Relaxed surfaces of Ba6Ti4O15 (P4/nmm)

Miller indices refer to the conventional cell with roughly a = 5.6 Å, c = 22.4 Å. A slab's termination, or an adsorbate's site, needn't be the most stable one. Unless it was free, the lattice is the bulk crystal's, which may come from another functional.

A (212) slab (60 Ba, 150 O and 40 Ti atoms), relaxed in r2SCAN+rVV10+U with the first 100 atoms held:
250
Lattice="12.5468 0 0 2.5094 22.9866 0 0 0 28.9489" pbc="T T F"
Ba 1.882 10.622 12.129
O 8.155 10.795 12.091
O 7.528 19.276 12.121
O 13.802 19.276 12.122
Ti 4.391 4.635 12.183
O 3.137 21.437 12.281
Ba 9.41 21.405 12.288
O 2.509 0.501 12.465
O 8.783 0.501 12.465
Ti 8.155 8.752 12.548
O 5.646 14.81 12.478
O 4.391 2.556 12.648
Ba 10.665 2.602 12.638
Ba 11.919 14.402 12.569
O 6.273 4.704 12.81
O 12.547 4.704 12.811
O 5.646 13.381 12.798
Ti 3.137 19.335 12.751
Ba 1.882 6.786 12.988
O 8.155 6.855 12.972
Ti 4.391 0.701 13.063
Ba 9.41 17.569 13.146
O 3.764 8.915 13.153
O 10.038 8.915 13.154
O 3.137 17.518 13.158
O 11.919 10.947 13.342
O 5.018 19.55 13.346
O 11.292 19.55 13.347
Ti 8.155 4.778 13.437
Ba 5.646 10.896 13.354
O 6.901 21.61 13.528
Ba 13.174 21.679 13.513
O 6.274 0.775 13.69
O 12.547 0.775 13.689
Ti 11.919 9.13 13.749
O 9.41 15.084 13.702
Ba 1.882 2.876 13.862
O 8.155 2.923 13.852
Ba 3.137 14.063 13.931
O 3.764 4.978 14.035
O 10.038 4.978 14.035
O 9.41 13.655 14.022
Ti 6.901 19.714 13.952
O 11.919 7.028 14.219
Ba 5.646 7.06 14.212
Ti 8.155 0.843 14.317
O 1.254 9.189 14.378
O 7.528 9.189 14.379
O 6.901 17.67 14.409
Ba 13.174 17.843 14.371
O 3.137 11.343 14.539
Ti 11.919 5.183 14.632
Ba 9.41 11.17 14.578
O 2.51 19.824 14.57
O 8.784 19.824 14.571
Ba 4.391 21.953 14.737
O 10.665 21.985 14.73
O 3.764 1.049 14.914
O 10.037 1.049 14.914
O 13.174 15.358 14.927
Ti 3.137 9.299 14.997
Ba 6.901 14.95 15.018
O 11.919 3.104 15.097
Ba 5.646 3.15 15.087
O 13.174 13.929 15.246
Ti 10.665 19.883 15.2
O 1.254 5.252 15.259
O 7.528 5.252 15.26
Ba 9.41 7.334 15.436
O 3.137 7.403 15.421
Ti 11.919 1.248 15.512
O 5.02 9.463 15.603
O 11.292 9.463 15.602
Ba 4.391 18.117 15.595
O 10.665 18.066 15.607
Ba 13.174 11.444 15.802
O 6.901 11.495 15.791
O 6.273 20.098 15.796
O 12.546 20.098 15.795
Ti 3.137 5.326 15.886
Ba 8.155 22.227 15.961
O 14.429 22.158 15.977
O 1.255 1.323 16.138
O 7.528 1.323 16.138
Ti 6.901 9.678 16.198
O 4.391 15.632 16.151
Ba 9.41 3.424 16.311
O 3.137 3.47 16.301
Ba 10.665 14.611 16.38
Ti 14.429 20.262 16.401
O 5.019 5.526 16.484
O 11.292 5.525 16.484
O 4.391 14.203 16.471
O 6.901 7.576 16.668
Ba 13.174 7.608 16.661
Ti 3.137 1.391 16.766
O 2.509 9.737 16.828
O 8.782 9.737 16.827
Ba 8.155 18.391 16.82
O 14.429 18.218 16.858
O 5.001 4.517 7.624
O 3.427 19.118 8.21
O 7.719 7.814 8.275
Ba 3.134 9.959 8.442
O 5.318 1.619 8.65
O 2.814 12.425 8.624
O 9.038 18.453 8.577
Ba 10.615 20.566 8.649
Ti 5.817 3.465 8.685
O 1.749 7.912 8.706
O 9.394 9.867 8.653
Ti 9.334 8.101 8.941
O 12.682 22.563 8.851
Ba 11.97 1.777 8.989
Ba 3.125 5.804 9.031
O 7.612 3.796 9.061
O 7.962 21.347 9.138
O 1.295 3.773 9.232
Ba 13.118 12.738 9.245
O 9.417 5.874 9.32
O 11.303 8.009 9.318
Ti 4.5 18.28 9.274
Ti 5.813 0.022 9.529
Ba 10.651 16.734 9.463
O 4.709 8.013 9.559
Ba 6.948 10.285 9.551
O 4.165 16.53 9.628
O 6.293 18.742 9.655
O 12.458 18.738 9.67
Ba 14.492 20.761 9.72
Ti 9.373 4.142 9.847
O 13.273 10.144 9.788
O 6.608 12.719 9.757
Ti 12.979 8.222 9.892
O 10.075 22.953 9.928
O 1.222 -0.001 10.029
Ba 4.399 13.786 9.995
O 9.539 2.054 10.091
O 10.892 14.307 10.144
Ti 8.15 18.549 10.12
Ba 3.022 2.062 10.221
O 5.073 4.031 10.316
O 11.276 4.101 10.258
Ba 6.862 6.315 10.261
Ti 9.547 0.125 10.438
O 0.725 6.249 10.579
O 10.774 12.961 10.683
O 8.287 16.848 10.725
Ba 14.356 17.027 10.731
Ti 0.611 4.35 10.806
O 8.812 8.316 10.756
O 4.168 10.259 10.854
Ba 10.639 10.415 10.908
O 3.788 19.013 10.895
O 9.982 19.128 10.897
Ba 5.684 21.09 11.013
O 11.904 21.099 11.02
O 4.997 0.238 11.183
O 11.302 0.236 11.222
Ti 4.579 8.514 11.285
O 1.787 14.552 11.307
O 0.594 2.324 11.405
Ba 8.162 13.66 11.392
Ti 11.882 19.159 11.415
Ba 7.021 2.32 11.502
O 2.6 4.391 11.568
O 8.768 4.426 11.558
O 4.351 6.484 11.737
Ba 10.707 6.529 11.739
Ti 0.631 0.307 11.776
O 6.315 8.66 11.832
O 1.715 13.162 11.756
O 12.618 8.584 11.903
O 11.856 17.178 11.866
Ba 5.722 17.237 12.005
Ba 4.316 11.776 16.944
O 9.966 20.429 17.046
O 10.728 11.835 17.083
O 3.723 20.354 17.117
Ti 6.897 5.719 17.173
O 8.323 15.851 17.193
O 5.687 22.529 17.212
Ba 11.877 22.484 17.21
O 4.928 1.636 17.381
O 11.307 1.601 17.391
Ba 0.507 3.707 17.447
O 6.934 3.703 17.544
Ti 10.702 9.854 17.534
O 8.25 14.461 17.642
Ba 1.876 15.353 17.557
O 8.773 5.79 17.727
Ti 5.459 20.499 17.663
O 2.531 5.789 17.766
Ba 4.353 7.923 17.936
O 10.68 7.914 17.929
Ba 11.945 18.598 18.041
Ti 6.917 1.677 18.143
O 12.602 9.885 18.052
O 6.249 10 18.054
O 5.869 18.754 18.095
Ba 8.228 11.986 18.218
O 1.75 12.165 18.224
O 13.772 20.698 18.193
O 11.81 16.053 18.266
O 9.313 22.764 18.37
Ti 10.528 5.901 18.511
O 2.455 1.996 18.633
O 8.799 1.925 18.691
Ba 4.506 3.965 18.728
Ba 3.176 22.698 18.688
Ti 1.888 10.465 18.829
O 11.692 14.706 18.805
O 10.536 3.972 18.858
O 6.306 6.028 18.92
O 12.509 6.06 19.021
Ba 5.639 15.227 18.954
Ti 10.702 1.885 19.102
Ti 9.605 20.791 19.057
Ba 8.092 8.252 19.229
O 3.429 16.294 19.192
O 9.312 18.87 19.161
O 3.744 10.271 19.294
O 10.126 10.276 19.278
O 5.872 12.483 19.321
Ti 1.715 6.005 19.419
Ba 3.089 18.728 19.398
O 5.329 21 19.39
Ba 11.934 12.279 19.486
O 10.658 0.153 19.629
O 11.281 21.004 19.631
O 6.233 2.254 19.716
Ti 5.537 10.733 19.674
Ba 9.466 16.275 19.703
O 2.075 7.666 19.811
Ba 4.404 0.223 19.918
O 12.463 2.231 19.888
Ba 8.105 4.249 19.96
Ti 13.25 20.912 20.008
O 9.903 6.45 20.098
O 8.288 21.102 20.243
Ti 1.711 2.562 20.264
O 2.21 4.407 20.299
Ba 11.969 8.447 20.3
O 7.224 16.588 20.325
O 13.19 19.146 20.296
O 13.546 10.561 20.372
Ba 6.903 19.055 20.507
O 6.61 9.896 20.739
O 2.319 21.199 20.674
O 2.527 1.51 21.325

A (001) slab (12 Ba, 30 O and 8 Ti atoms), relaxed in r2SCAN+rVV10+U with the first 26 atoms held:
50
Lattice="5.6111 0 0 0 5.6111 0 0 0 35.8624" pbc="T T F"
Ti 1.403 1.403 13.72
O 0.001 0.001 13.8
O 2.805 0.001 13.8
O 0.001 2.805 13.8
O 2.805 2.805 13.8
Ti 4.208 4.208 13.827
Ba 4.208 1.403 15.842
Ba 1.403 4.208 15.842
O 4.208 4.208 15.771
O 1.403 1.403 15.874
O 0 0 17.835
O 2.805 0 17.835
Ti 1.403 1.403 17.765
O 0 2.805 17.835
O 2.805 2.805 17.835
Ti 4.208 4.208 17.899
Ba 4.208 1.403 19.848
Ba 1.403 4.208 19.848
O 4.208 4.208 19.801
O 1.403 1.403 19.895
Ti 1.403 1.403 21.797
O 0 0 21.861
O 2.806 0 21.861
O 0 2.806 21.861
O 2.806 2.806 21.861
Ti 4.208 4.208 21.931
O 4.208 1.403 7.923
O 1.403 4.208 7.923
Ba 1.403 1.403 8.715
Ba 4.208 4.208 8.886
O 4.208 1.403 9.402
O 1.403 4.208 9.402
O 1.403 1.403 11.821
O 4.208 4.208 11.778
Ba 4.208 1.403 11.922
Ba 1.403 4.208 11.922
Ba 4.208 1.403 23.846
Ba 1.403 4.208 23.846
O 4.208 4.208 23.83
O 1.403 1.403 23.902
Ti 1.403 1.403 25.89
O 2.813 2.813 25.907
O 5.603 2.813 25.907
O 2.813 5.603 25.907
O 5.603 5.603 25.907
Ti 4.208 4.208 25.963
O 1.403 1.403 27.826
Ba 4.208 1.403 27.797
Ba 1.403 4.208 27.797
O 4.208 4.208 27.848

A (211) slab (60 Ba, 150 O and 40 Ti atoms), relaxed in r2SCAN+rVV10+U with the first 102 atoms held:
250
Lattice="12.5468 0 0 -5.0187 22.572 0 0 0 29.6131" pbc="T T F"
Ti 5.646 6.89 12.267
Ti -3.137 17.356 12.359
Ba -0.627 4.888 12.491
O 5.646 4.959 12.483
O -1.254 21.408 12.537
O 5.019 21.408 12.536
O -3.137 15.275 12.591
Ba 3.137 15.451 12.572
Ti 5.646 2.843 12.72
Ba 11.919 0.907 12.936
O 5.646 0.954 12.931
O 1.255 6.987 12.887
O 7.529 6.987 12.888
Ba 9.41 12.505 12.901
O 3.137 12.92 12.855
O 3.137 11.465 13.018
O -1.254 17.399 12.985
O 5.019 17.399 12.984
Ti 0.627 21.408 13.168
O 1.255 2.977 13.336
O 7.528 2.977 13.336
Ba 3.137 8.934 13.301
O 9.41 8.986 13.295
O 0.627 19.53 13.378
Ba 6.901 19.497 13.382
Ti 9.41 7.136 13.502
Ti 0.627 17.389 13.617
Ba 3.137 5.028 13.738
O 9.41 4.995 13.741
O 0.627 15.539 13.824
Ba 6.901 15.59 13.819
O -3.764 21.548 13.784
O 2.509 21.548 13.783
Ti 9.41 3.117 13.952
O -1.255 7.126 14.134
O 5.018 7.126 14.135
O 6.901 13.059 14.102
Ba 3.137 1.046 14.183
O 9.41 0.999 14.188
Ba 0.627 12.02 14.218
O -3.764 17.538 14.233
O 2.509 17.538 14.232
O 6.901 11.605 14.264
Ti 4.391 21.681 14.4
Ba 6.901 9.074 14.548
O 0.627 9.25 14.528
O 5.019 3.116 14.583
O 11.292 3.116 14.583
Ba -1.882 19.637 14.629
O 4.391 19.566 14.636
Ti 0.627 7.169 14.761
Ti 4.391 17.635 14.852
O 0.627 5.238 14.977
Ba 6.901 5.167 14.985
O 0 21.687 15.03
O 6.274 21.687 15.03
O 4.391 15.554 15.085
Ba -1.882 15.73 15.066
Ti 0.627 3.122 15.213
O -1.882 13.199 15.349
O 0.627 1.233 15.425
Ba 6.901 1.186 15.43
O 2.51 7.266 15.381
O 8.783 7.266 15.38
Ba 4.391 12.784 15.395
O -1.882 11.744 15.511
O 0 17.678 15.478
O 6.274 17.678 15.479
Ti -4.391 21.687 15.662
O 2.51 3.256 15.83
O 8.783 3.256 15.829
Ba -1.882 9.213 15.794
O 4.391 9.265 15.789
O -4.391 19.809 15.872
Ba 1.882 19.776 15.875
Ti 4.391 7.415 15.996
Ti 8.155 17.668 16.111
O 4.391 5.274 16.235
Ba 10.665 5.307 16.232
O 8.155 15.818 16.318
Ba 1.882 15.869 16.312
O -2.51 21.827 16.277
O 3.764 21.827 16.277
Ti 4.391 3.396 16.445
O 0 7.405 16.629
O 6.273 7.405 16.628
O 1.882 13.338 16.596
O 4.391 1.278 16.682
Ba 10.665 1.325 16.677
Ba 8.155 12.299 16.712
O -2.51 17.817 16.726
O 3.764 17.817 16.727
O 1.882 11.884 16.758
Ti -0.627 21.96 16.894
Ba 1.882 9.353 17.041
O 8.155 9.529 17.022
O 0 3.395 17.077
O 6.273 3.395 17.077
O -0.627 19.845 17.13
Ba 5.646 19.916 17.122
Ti 8.155 7.448 17.255
Ti -0.627 17.914 17.346
O 5.3 6.476 7.877
O 5.72 2.082 8.228
Ba 0.608 8.512 8.41
O 7.013 8.437 8.497
Ti 6.904 6.638 8.62
O 1.097 21.765 8.563
O 6.991 4.586 8.731
O 0.294 10.832 8.789
Ba 0.716 4.495 8.871
O 6.546 21.008 8.894
Ti 7.043 2.817 9.041
O 8.909 6.519 9.069
Ba 0.645 0.4 9.247
O 2.396 6.545 9.15
O 8.885 2.427 9.444
Ba -1.95 11.232 9.403
O 6.513 16.952 9.363
O 1.552 18.908 9.371
O -1.793 8.51 9.533
Ba 4.453 8.648 9.473
O 1.228 15.71 9.504
O 2.458 2.591 9.589
Ba 8.083 19.022 9.62
Ti 2.006 20.747 9.556
O 10.747 4.585 9.813
Ba 4.374 4.687 9.756
Ti 10.545 6.65 9.888
O 4.189 11.09 9.95
Ti 2.003 17.191 9.984
O 3.772 21.155 9.967
Ba 4.473 0.631 10.1
Ba 8.132 15.196 10.146
O -2.544 21.153 10.067
O -0.049 6.616 10.231
Ti 10.567 2.592 10.316
O 10.767 0.728 10.37
O 6.334 6.657 10.424
Ba 1.896 11.704 10.431
Ti 5.664 21.077 10.421
O 8.373 12.693 10.485
O 3.744 17.054 10.488
O -0.046 2.705 10.605
O -2.505 17.101 10.56
O 6.363 2.69 10.815
O 1.826 8.716 10.755
Ba 8.085 8.766 10.828
Ti 1.95 6.813 10.919
O 8.256 11.291 10.872
Ti 5.677 17.051 10.926
Ba -0.772 19.231 10.87
O 5.71 19.239 10.864
O 1.853 4.729 11.203
O 1.252 21.208 11.236
Ba 8.131 4.802 11.276
Ba -0.669 15.335 11.3
O 7.563 21.309 11.309
Ti 1.991 2.752 11.369
O 5.761 15.222 11.385
O 1.876 0.798 11.638
O 3.764 6.812 11.572
O 10.026 6.791 11.637
Ba 5.676 12.059 11.601
O -0.671 12.78 11.618
Ba 8.207 0.689 11.664
O 1.223 17.311 11.694
O 7.569 17.29 11.78
Ti -3.14 21.353 11.824
O -0.752 11.348 11.925
O 3.811 2.847 12.021
O 10.014 2.842 12.044
O 5.647 8.807 12.01
Ba -0.569 8.798 12.093
O -3.125 19.345 12.125
Ba 3.298 19.347 12.203
Ba 1.721 5.457 17.41
O 8.144 5.459 17.489
Ba 5.588 16.005 17.52
O -0.629 15.997 17.603
O 1.208 21.957 17.592
O 7.551 21.962 17.569
O 5.771 13.455 17.688
Ti 8.158 3.45 17.79
O 9.997 7.513 17.834
Ba 1.83 1.543 17.949
O 3.795 7.493 17.919
O 8.161 1.434 17.975
O 5.69 12.024 17.995
Ba -0.657 12.744 18.012
O 1.255 17.992 18.042
O 7.539 18.012 17.976
O -0.743 9.582 18.228
Ti 3.028 22.052 18.244
O 10.003 3.495 18.304
Ba 5.688 9.469 18.313
Ba -3.112 20.001 18.337
O 3.767 3.595 18.377
O 3.166 20.075 18.411
O -0.691 5.565 18.749
Ba 5.79 5.573 18.744
Ti -0.658 7.753 18.687
O 9.309 13.513 18.741
Ti 3.069 17.991 18.694
Ba -3.066 16.037 18.785
O -1.344 22.113 18.799
O 3.193 16.088 18.858
O 5.065 22.099 19.008
O 1.275 7.75 19.125
O 7.524 7.702 19.053
O 9.192 12.111 19.128
O 11.817 1.504 19.243
Ti -0.645 3.726 19.193
Ba 3.123 13.1 19.182
O -1.315 18.147 19.189
Ti 6.998 22.212 19.297
O 5.068 18.188 19.382
Ba 5.565 1.601 19.514
O 7.563 3.651 19.546
Ba 9.433 9.608 19.467
O 1.246 3.648 19.646
Ti 3.016 7.613 19.629
O 0.829 13.714 19.663
Ti 7.021 18.154 19.725
O 6.818 20.219 19.8
Ba 0.645 20.117 19.858
Ba 9.482 5.782 19.993
O 2.56 22.213 20.024
Ti 3.013 4.056 20.057
O 3.791 9.094 20.109
Ba 0.566 16.156 20.14
O 6.812 16.294 20.08
O 3.467 5.896 20.242
O -1.494 7.852 20.25
Ba 6.969 13.572 20.21
O -3.866 22.377 20.169
Ba 9.392 1.832 20.366
O -3.89 18.284 20.544
O 2.622 18.259 20.463
Ti -2.025 21.987 20.572
O 11.02 3.796 20.719
Ba 4.303 20.308 20.742
O 4.724 13.972 20.825
O -1.972 20.217 20.882
Ti -1.885 18.166 20.993
O 3.922 3.039 21.05
O -1.994 16.367 21.116
Ba 4.411 16.292 21.203
O 4.317 0.15 21.385
O -0.281 18.328 21.736

A (211) slab (60 Ba, 150 O and 40 Ti atoms), relaxed in r2SCAN+rVV10+U with the first 94 atoms held:
250
Lattice="12.5468 0 0 -5.0187 22.572 0 0 0 28.1773" pbc="T T F"
O 1.255 21.269 11.819
O 7.528 21.269 11.819
Ba -0.627 15.311 11.854
O 5.646 15.26 11.86
Ti 1.882 2.838 11.987
O -0.627 12.781 12.137
O 1.882 0.72 12.224
Ba 8.155 0.767 12.218
O 3.763 6.847 12.169
O 10.037 6.847 12.17
O -0.627 11.326 12.3
Ba 5.646 11.741 12.253
O 1.254 17.259 12.268
O 7.527 17.259 12.267
Ti -3.137 21.402 12.435
O 3.764 2.837 12.618
O 10.037 2.837 12.618
Ba -0.627 8.795 12.583
O 5.646 8.971 12.563
O -3.137 19.287 12.672
Ba 3.137 19.358 12.664
Ti 5.646 6.89 12.796
Ti -3.137 17.356 12.888
Ba -0.627 4.888 13.02
O 5.646 4.959 13.012
O -3.137 15.275 13.12
Ba 3.137 15.451 13.101
O -1.254 21.408 13.066
O 5.019 21.408 13.065
Ti 5.646 2.843 13.249
O 1.255 6.987 13.416
O 7.529 6.987 13.417
Ba 9.41 12.505 13.43
O 3.137 12.92 13.384
Ba 11.919 0.907 13.465
O 5.646 0.954 13.46
O 3.137 11.465 13.547
O -1.254 17.399 13.514
O 5.019 17.399 13.513
Ti 0.627 21.408 13.697
Ba 3.137 8.934 13.83
O 9.41 8.986 13.824
O 1.255 2.977 13.865
O 7.528 2.977 13.865
O 0.627 19.53 13.907
Ba 6.901 19.497 13.911
Ti 9.41 7.136 14.031
Ti 0.627 17.389 14.146
Ba 3.137 5.028 14.267
O 9.41 4.995 14.27
Ba 6.901 15.59 14.348
O -3.764 21.548 14.313
O 2.509 21.548 14.312
O 0.627 15.539 14.353
Ti 9.41 3.117 14.48
O 6.901 13.059 14.631
Ba 3.137 1.046 14.712
O 9.41 0.999 14.717
O -1.255 7.126 14.663
O 5.018 7.126 14.664
Ba 0.627 12.02 14.747
O 6.901 11.605 14.793
O -3.764 17.538 14.762
O 2.509 17.538 14.761
Ti 4.391 21.681 14.929
O 5.019 3.116 15.112
O 11.292 3.116 15.112
Ba 6.901 9.074 15.077
O 0.627 9.25 15.057
Ba -1.882 19.637 15.157
O 4.391 19.566 15.165
Ti 0.627 7.169 15.29
Ti 4.391 17.635 15.381
O 0.627 5.238 15.506
Ba 6.901 5.167 15.514
O 4.391 15.554 15.614
Ba -1.882 15.73 15.595
O 0 21.687 15.559
O 6.274 21.687 15.559
Ti 0.627 3.122 15.742
O 2.51 7.266 15.91
O 8.783 7.266 15.909
Ba 4.391 12.784 15.924
O -1.882 13.199 15.878
O 0.627 1.233 15.954
Ba 6.901 1.186 15.959
O -1.882 11.744 16.04
O 0 17.678 16.007
O 6.274 17.678 16.008
Ti -4.391 21.687 16.191
Ba -1.882 9.213 16.323
O 4.391 9.265 16.318
O 2.51 3.256 16.359
O 8.783 3.256 16.358
O 5.793 16.99 7.058
O 2.365 3.159 7.462
Ba 0.972 14.785 8.149
Ti 6.95 16.256 8.081
O -3.492 20.671 8.098
Ba 9.486 4.415 8.151
O 2.776 20.827 8.153
O 5.525 6.623 8.319
O 8.788 16.737 8.314
O 3.083 0.262 8.412
Ti 3.316 2.099 8.437
O 6.746 14.433 8.385
Ba 9.417 0.246 8.506
O -1.109 6.372 8.502
O 2.534 16.687 8.631
Ba 4.345 18.85 8.628
O 5.09 2.474 8.818
Ba 0.597 8.317 8.837
Ba 6.699 11.642 8.822
Ti -1.926 20.937 8.779
O 11.282 2.437 8.879
O 0.356 12.361 8.884
O -1.665 18.849 8.925
O 0.569 10.902 8.961
O 7.13 4.223 9.097
O 6.91 8.945 9.113
O -0.919 15.858 9.098
Ti -2.158 17.158 9.132
Ba 0.713 4.38 9.152
Ti 6.956 7.094 9.151
O 0.044 20.987 9.276
O 6.143 20.983 9.352
O 8.826 6.612 9.489
Ba 4.393 14.974 9.526
Ba 0.542 0.393 9.596
O 7.004 0.51 9.6
Ti 6.855 2.503 9.619
Ti 1.847 21.08 9.642
O 2.432 6.589 9.697
O 6.334 16.928 9.731
Ba -1.768 11.279 9.903
O 8.829 2.46 9.964
O 4.435 11.031 10.021
O 4.483 12.49 9.951
Ba 8.032 19.239 10.042
O 2.548 2.503 10.098
Ti 10.703 6.709 10.133
Ba 4.3 8.494 10.066
O -1.725 8.681 10.099
O 1.897 18.939 10.148
Ba 4.487 4.782 10.239
Ti 2.104 17.119 10.365
O 10.628 4.612 10.466
Ti 10.709 2.616 10.64
O 1.764 15.045 10.592
O -2.487 21.092 10.57
O 3.767 21.127 10.623
Ba 8.083 15.122 10.772
O 10.671 0.614 10.925
O 0.001 6.699 10.946
O 6.325 6.791 10.912
O 8.277 12.63 10.863
O -2.559 17.071 10.949
Ba 4.472 0.546 10.997
Ba 1.91 11.936 10.968
O 3.815 17.1 11.006
Ti 5.553 21.221 11.107
O 8.202 11.208 11.177
O 0.045 2.68 11.314
O 6.286 2.74 11.342
O 1.855 8.751 11.275
Ba 8.248 8.703 11.449
O 5.646 19.118 11.382
Ba -0.527 19.286 11.413
Ti 1.856 6.816 11.45
O 1.896 4.7 11.714
Ti 5.692 17.246 11.696
Ba 8.212 4.772 11.75
Ba 1.826 19.753 16.427
Ti 4.346 7.279 16.481
O -4.405 19.824 16.463
Ba 1.789 15.822 16.728
Ti 8.181 17.709 16.727
Ba 10.565 5.238 16.764
O 4.392 5.407 16.795
O 3.752 21.785 16.835
O 8.182 15.774 16.902
O -2.555 21.845 16.864
O 1.836 13.317 17
Ti 4.484 3.304 17.07
Ba 10.584 1.406 17.18
O 6.223 7.425 17.171
O 0.05 7.454 17.228
Ba 8.127 12.588 17.209
O -2.51 17.826 17.231
O 4.385 1.338 17.253
O 1.76 11.894 17.315
O 3.713 17.734 17.265
Ba 1.955 9.403 17.406
Ti -0.672 21.909 17.537
O -0.023 3.432 17.607
O 6.27 3.398 17.554
O 8.274 9.48 17.586
O -0.591 19.913 17.712
Ti 7.934 7.406 17.813
Ba 5.55 19.743 17.938
O 8.14 5.586 18.029
Ti -0.666 17.816 18.045
Ba 2.006 5.286 18.136
O -0.785 15.844 18.078
Ba 5.737 16.031 18.112
O 7.49 22.022 18.079
O 5.555 12.035 18.227
O 5.602 13.494 18.156
O 1.209 22.065 18.214
Ba -0.742 13.245 18.275
O 3.704 7.597 18.446
Ti 8.191 3.444 18.535
O 7.605 17.936 18.48
O 8.052 1.442 18.577
Ba 1.967 1.559 18.581
Ti 3.183 22.022 18.558
Ba 5.645 9.551 18.652
O 1.211 17.913 18.689
O 3.894 3.541 18.825
O 9.993 3.538 18.901
Ti -0.352 7.367 19.045
Ti 3.081 17.431 19.026
Ba -3.223 20.144 19.026
O -1.59 8.667 19.079
O 3.127 15.579 19.064
O 2.907 20.302 19.08
O 9.468 13.622 19.217
O -0.845 5.676 19.252
O 9.681 12.164 19.293
Ba -3.107 16.208 19.341
O -1.245 22.088 19.299
Ti -0.584 3.588 19.398
Ba 3.339 12.883 19.355
O 4.947 22.05 19.359
Ba 5.693 5.675 19.55
O 7.503 7.838 19.546
Ba 5.639 1.706 19.671
O -1.401 18.153 19.675
Ti 6.722 22.426 19.74
O 11.973 1.691 19.766
O 3.291 10.092 19.792
O 1.25 7.787 19.863
O 4.512 17.901 19.858
O 7.261 3.698 20.024
Ba 9.065 9.74 20.028
Ba 0.551 20.109 20.026
O 0.983 3.854 20.079
Ti 3.088 8.268 20.096
O 7.672 21.365 20.715
O 4.245 7.535 21.119

A (111) slab (36 Ba, 90 O and 24 Ti atoms), relaxed in r2SCAN+rVV10+U with the first 54 atoms held:
150
Lattice="7.9353 0 0 3.9676 22.7802 0 0 0 27.521" pbc="T T F"
Ba 3.968 9.699 11.752
Ba 5.951 21.398 11.807
Ba 9.919 21.398 11.807
Ba 7.935 10.317 11.862
O 3.968 0.6 12.158
O 7.935 0.6 12.157
O 7.935 13.062 12.347
O 3.968 13.185 12.369
Ba 1.984 2.563 12.505
Ba 5.951 2.563 12.505
Ti 3.968 15.018 12.693
O 5.951 15.097 12.707
Ti 7.935 15.124 12.712
O 9.92 15.097 12.707
O 3.968 4.573 12.861
O 7.935 4.573 12.859
O 7.935 17.038 13.05
O 3.968 17.14 13.068
Ba 1.984 6.434 13.189
Ba 5.951 6.434 13.189
Ti 3.968 19.001 13.398
O 5.951 19.07 13.41
Ti 7.935 19.134 13.421
O 9.919 19.07 13.41
O 1.984 8.942 13.633
O 5.951 8.942 13.633
O 7.935 21.006 13.752
O 3.968 21.099 13.769
O 1.984 10.383 13.888
O 5.951 10.383 13.888
Ti 7.935 0.191 14.1
O 1.984 0.255 14.111
Ti 3.968 0.324 14.123
O 5.951 0.255 14.111
Ba 5.951 12.891 14.332
Ba 9.919 12.891 14.332
O 3.968 2.185 14.453
O 7.935 2.287 14.471
O 3.968 14.752 14.66
O 7.935 14.752 14.661
O 1.985 4.228 14.814
O 5.951 4.228 14.814
Ti 7.935 4.201 14.809
Ti 3.968 4.307 14.828
Ba 5.951 16.762 15.016
Ba 9.919 16.762 15.016
O 3.968 6.14 15.152
O 7.935 6.263 15.174
O 3.968 18.725 15.363
O 7.935 18.725 15.364
Ba 7.935 9.008 15.659
Ba 5.951 20.707 15.714
Ba 9.919 20.707 15.714
Ba 3.968 9.626 15.769
Ba 5.964 22.208 7.977
O 3.856 1.378 8.296
O 8.062 1.372 8.293
Ba 3.955 11.306 8.331
O 7.977 14.062 8.5
Ba 5.966 3.114 8.603
O 3.991 13.83 8.615
Ba 1.985 3.23 8.685
O 5.957 15.872 8.778
O 10.028 15.871 8.773
O 7.926 5.278 8.938
Ti 3.924 15.706 8.913
Ti 7.854 15.77 8.863
O 3.977 5.318 8.958
O 4.004 17.883 9.148
O 7.974 17.893 9.102
O 6.025 19.891 9.26
Ba 1.974 7.084 9.419
Ba 5.962 7.071 9.394
O 9.953 19.807 9.478
O 5.662 9.653 9.636
Ti 3.881 19.651 9.588
Ti 7.929 19.653 9.579
O 2.236 9.656 9.663
O 4.042 21.734 9.724
O 7.921 21.746 9.731
Ti 4.019 0.832 10.04
Ti 7.905 0.842 10.042
O 1.994 0.927 10.2
O 5.961 1.005 10.191
O 2.183 11.026 10.201
O 5.746 11.018 10.184
Ba 6.011 13.576 10.402
Ba 9.835 13.588 10.387
O 3.984 3.006 10.512
O 7.931 2.988 10.514
O 3.975 15.507 10.747
O 7.932 15.512 10.732
Ti 3.98 4.871 10.809
Ti 7.926 4.892 10.809
O 1.991 4.93 10.877
O 5.948 4.934 10.881
Ba 9.905 17.431 11.064
Ba 5.943 17.452 11.056
O 7.935 6.91 11.162
O 3.97 6.996 11.202
O 3.995 19.444 11.416
O 7.908 19.413 11.405
O 3.995 22.692 16.116
O 7.908 22.661 16.105
O 3.965 12.329 16.319
O 7.936 12.415 16.359
Ba 1.992 1.873 16.465
Ba 5.965 1.894 16.457
O 5.944 14.395 16.644
O 9.923 14.392 16.64
Ti 7.944 14.433 16.712
Ti 3.955 14.454 16.712
O 3.961 3.818 16.774
O 7.938 3.813 16.789
O 3.951 16.319 17.009
O 7.94 16.337 17.007
Ba 1.924 5.749 17.119
Ba 6.035 5.737 17.134
O 2.189 8.307 17.337
O 5.753 8.299 17.32
O 9.91 18.32 17.33
O 5.942 18.398 17.321
Ti 3.917 18.493 17.481
Ti 7.965 18.483 17.479
O 3.982 20.359 17.79
O 7.861 20.372 17.797
O 2.273 9.672 17.885
O 5.699 9.669 17.858
Ti 3.974 22.452 17.942
Ti 8.022 22.454 17.933
O 9.886 22.298 18.043
Ba 5.961 12.241 18.102
Ba 9.909 12.254 18.127
O 5.878 22.214 18.261
O 3.931 1.442 18.373
O 7.897 1.432 18.419
Ti 4.011 3.619 18.608
O 3.959 14.007 18.563
O 7.945 14.047 18.583
O 1.978 3.453 18.743
O 5.843 3.454 18.748
Ti 8.016 3.555 18.658
Ba 5.951 16.095 18.836
O 3.944 5.495 18.906
Ba 9.905 16.211 18.918
O 7.894 5.263 19.021
Ba 3.98 8.019 19.19
O 4.08 17.947 19.225
O 7.808 17.953 19.228
Ba 5.939 19.897 19.544
